Relaxed surfaces of LaSc2S4 (Cmcm)

Miller indices refer to the conventional cell with roughly a = 3.8 Å, b = 12.3 Å, c = 12.8 Å. A slab's termination, or an adsorbate's site, needn't be the most stable one. Unless it was free, the lattice is the bulk crystal's, which may come from another functional.

A (130) slab with H added as an adsorbate (1 H, 6 La, 24 S and 12 Sc atoms), relaxed in RPBE with the first 24 atoms held:
43
Lattice="8.4713 0 0 0 12.907 0 0 0 23.2929" pbc="T T F"
S 2.349 9.68 6.371
La 8.05 9.68 6.948
S 5.597 7.984 7.145
S 5.597 11.376 7.145
S 0.485 6.724 7.555
Sc 3 7.513 7.558
Sc 3 11.847 7.558
S 0.485 12.637 7.555
Sc 6.507 0.661 8.015
S 3.949 1.323 7.957
S 3.949 5.131 7.957
Sc 6.507 5.793 8.015
S 7.41 3.227 8.144
La 1.855 3.227 8.441
La 5.358 9.68 9.629
S 8.243 9.68 9.726
S 2.993 8.004 10.019
S 2.993 11.356 10.019
Sc 0.462 7.258 10.16
Sc 0.462 12.102 10.16
S 6.443 0 10.396
S 6.443 6.453 10.396
Sc 3.953 0.805 10.633
Sc 3.953 5.649 10.633
S 1.424 1.551 10.767
S 1.42 4.902 10.774
S 4.638 3.229 11.067
La 7.518 3.216 11.154
La 2.571 9.667 12.373
S 5.46 9.614 12.575
Sc 6.368 7.12 12.779
S 0.464 7.776 12.82
S 0.507 11.6 12.808
S 3.905 0.312 13.205
Sc 1.385 1.075 13.241
Sc 1.412 5.399 13.24
S 3.919 6.184 13.227
Sc 6.385 12.148 13.156
S 7.302 1.589 13.599
S 7.282 4.929 13.636
La 4.841 3.2 13.861
S 2.065 3.24 14.408
H 6.321 11.723 14.935

A (130) slab with H added as an adsorbate (1 H, 6 La, 24 S and 12 Sc atoms), relaxed in RPBE with the first 24 atoms held:
43
Lattice="8.4713 0 0 0 12.907 0 0 0 23.2929" pbc="T T F"
S 2.349 9.68 6.371
La 8.05 9.68 6.948
S 5.597 7.984 7.145
S 5.597 11.376 7.145
S 0.485 6.724 7.555
Sc 3 7.513 7.558
Sc 3 11.847 7.558
S 0.485 12.637 7.555
Sc 6.507 0.661 8.015
S 3.949 1.323 7.957
S 3.949 5.131 7.957
Sc 6.507 5.793 8.015
S 7.41 3.227 8.144
La 1.855 3.227 8.441
La 5.358 9.68 9.629
S 8.243 9.68 9.726
S 2.993 8.004 10.019
S 2.993 11.356 10.019
Sc 0.462 7.258 10.16
Sc 0.462 12.102 10.16
S 6.443 0 10.396
S 6.443 6.453 10.396
Sc 3.953 0.805 10.633
Sc 3.953 5.649 10.633
S 1.419 1.552 10.776
S 1.419 4.901 10.776
S 4.653 3.227 11.071
La 7.529 3.227 11.178
S 5.589 9.68 12.556
Sc 6.377 7.118 12.78
S 0.449 7.749 12.797
La 2.623 9.678 12.751
S 0.452 11.612 12.798
Sc 6.378 12.243 12.78
S 3.929 0.283 13.226
Sc 1.419 1.039 13.245
Sc 1.419 5.415 13.244
S 3.929 6.173 13.226
S 7.279 1.541 13.634
S 7.278 4.913 13.635
La 4.823 3.225 13.861
S 2.05 3.227 14.389
H 2.927 9.677 14.841

A (130) slab with H added as an adsorbate (1 H, 6 La, 24 S and 12 Sc atoms), relaxed in RPBE with the first 24 atoms held:
43
Lattice="8.4713 0 0 0 12.907 0 0 0 23.2929" pbc="T T F"
S 2.349 9.68 6.371
La 8.05 9.68 6.948
S 5.597 7.984 7.145
S 5.597 11.376 7.145
S 0.485 6.724 7.555
Sc 3 7.513 7.558
Sc 3 11.847 7.558
S 0.485 12.637 7.555
Sc 6.507 0.661 8.015
S 3.949 1.323 7.957
S 3.949 5.131 7.957
Sc 6.507 5.793 8.015
S 7.41 3.227 8.144
La 1.855 3.227 8.441
La 5.358 9.68 9.629
S 8.243 9.68 9.726
S 2.993 8.004 10.019
S 2.993 11.356 10.019
Sc 0.462 7.258 10.16
Sc 0.462 12.102 10.16
S 6.443 0 10.396
S 6.443 6.453 10.396
Sc 3.953 0.805 10.633
Sc 3.953 5.649 10.633
S 1.419 1.522 10.705
S 1.419 4.932 10.705
S 4.648 3.227 11.094
La 7.537 3.227 11.196
La 2.476 9.681 12.364
S 5.433 9.68 12.641
H 0.817 3.227 12.671
Sc 6.371 7.111 12.78
S 0.488 7.668 12.831
S 0.487 11.692 12.831
Sc 6.371 12.25 12.78
S 3.895 0.355 13.213
S 3.895 6.097 13.213
Sc 1.362 1.366 13.271
Sc 1.363 5.086 13.271
S 7.237 1.527 13.694
S 7.238 4.927 13.694
La 4.828 3.225 13.907
S 2.195 3.226 14.854

A (130) slab with OH added as an adsorbate (1 H, 6 La, 1 O, 24 S and 12 Sc atoms), relaxed in RPBE with the first 24 atoms held:
44
Lattice="8.4713 0 0 0 12.907 0 0 0 23.2929" pbc="T T F"
S 2.349 9.68 6.371
La 8.05 9.68 6.948
S 5.597 7.984 7.145
S 5.597 11.376 7.145
S 0.485 6.724 7.555
Sc 3 7.513 7.558
Sc 3 11.847 7.558
S 0.485 12.637 7.555
Sc 6.507 0.661 8.015
S 3.949 1.323 7.957
S 3.949 5.131 7.957
Sc 6.507 5.793 8.015
S 7.41 3.227 8.144
La 1.855 3.227 8.441
La 5.358 9.68 9.629
S 8.243 9.68 9.726
S 2.993 8.004 10.019
S 2.993 11.356 10.019
Sc 0.462 7.258 10.16
Sc 0.462 12.102 10.16
S 6.443 0 10.396
S 6.443 6.453 10.396
Sc 3.953 0.805 10.633
Sc 3.953 5.649 10.633
S 1.42 1.555 10.771
S 1.42 4.898 10.771
S 4.653 3.227 11.069
La 7.531 3.226 11.173
S 5.625 9.681 12.57
Sc 6.396 7.114 12.775
S 0.463 7.74 12.787
S 0.463 11.621 12.788
Sc 6.395 12.247 12.775
La 2.668 9.68 12.941
S 3.936 0.276 13.232
Sc 1.423 1.046 13.236
Sc 1.423 5.408 13.236
S 3.937 6.177 13.231
S 7.285 1.543 13.643
S 7.286 4.911 13.643
La 4.831 3.23 13.853
S 2.063 3.227 14.407
O 2.804 9.685 15.042
H 2.899 9.7 16.003

A (130) slab with OH added as an adsorbate (1 H, 6 La, 1 O, 24 S and 12 Sc atoms), relaxed in RPBE with the first 24 atoms held:
44
Lattice="8.4713 0 0 0 12.907 0 0 0 23.2929" pbc="T T F"
S 2.349 9.68 6.371
La 8.05 9.68 6.948
S 5.597 7.984 7.145
S 5.597 11.376 7.145
S 0.485 6.724 7.555
Sc 3 7.513 7.558
Sc 3 11.847 7.558
S 0.485 12.637 7.555
Sc 6.507 0.661 8.015
S 3.949 1.323 7.957
S 3.949 5.131 7.957
Sc 6.507 5.793 8.015
S 7.41 3.227 8.144
La 1.855 3.227 8.441
La 5.358 9.68 9.629
S 8.243 9.68 9.726
S 2.993 8.004 10.019
S 2.993 11.356 10.019
Sc 0.462 7.258 10.16
Sc 0.462 12.102 10.16
S 6.443 0 10.396
S 6.443 6.453 10.396
Sc 3.953 0.805 10.633
Sc 3.953 5.649 10.633
S 1.429 1.548 10.766
S 1.415 4.898 10.773
S 4.634 3.228 11.054
La 7.518 3.192 11.148
La 2.565 9.663 12.361
S 5.453 9.6 12.581
Sc 6.371 7.11 12.779
S 0.465 7.769 12.828
S 0.503 11.608 12.805
S 3.914 0.309 13.197
Sc 1.381 1.082 13.237
Sc 1.405 5.385 13.238
S 3.92 6.17 13.229
Sc 6.388 12.074 13.391
S 7.295 1.571 13.621
S 7.286 4.916 13.635
La 4.839 3.207 13.841
S 2.068 3.235 14.429
O 6.363 11.616 15.221
H 6.696 12.01 16.037

A (130) slab (6 La, 24 S and 12 Sc atoms), relaxed in RPBE with the first 24 atoms held:
42
Lattice="8.4713 0 0 0 12.907 0 0 0 23.2929" pbc="T T F"
S 2.349 9.68 6.371
La 8.05 9.68 6.948
S 5.597 7.984 7.145
S 5.597 11.376 7.145
S 0.485 6.724 7.555
Sc 3 7.513 7.558
Sc 3 11.847 7.558
S 0.485 12.637 7.555
Sc 6.507 0.661 8.015
S 3.949 1.323 7.957
S 3.949 5.131 7.957
Sc 6.507 5.793 8.015
S 7.41 3.227 8.144
La 1.855 3.227 8.441
La 5.358 9.68 9.629
S 8.243 9.68 9.726
S 2.993 8.004 10.019
S 2.993 11.356 10.019
Sc 0.462 7.258 10.16
Sc 0.462 12.102 10.16
S 6.443 0 10.396
S 6.443 6.453 10.396
Sc 3.953 0.805 10.633
Sc 3.953 5.649 10.633
S 1.423 1.552 10.774
S 1.423 4.902 10.774
S 4.647 3.226 11.067
La 7.533 3.227 11.164
La 2.559 9.678 12.349
S 5.479 9.683 12.647
Sc 6.381 7.114 12.777
S 0.465 7.777 12.834
S 0.467 11.584 12.834
Sc 6.383 12.248 12.777
S 3.93 0.271 13.238
Sc 1.415 1.061 13.235
Sc 1.414 5.395 13.236
S 3.928 6.187 13.236
S 7.29 1.533 13.651
S 7.289 4.923 13.651
La 4.837 3.232 13.843
S 2.07 3.227 14.421
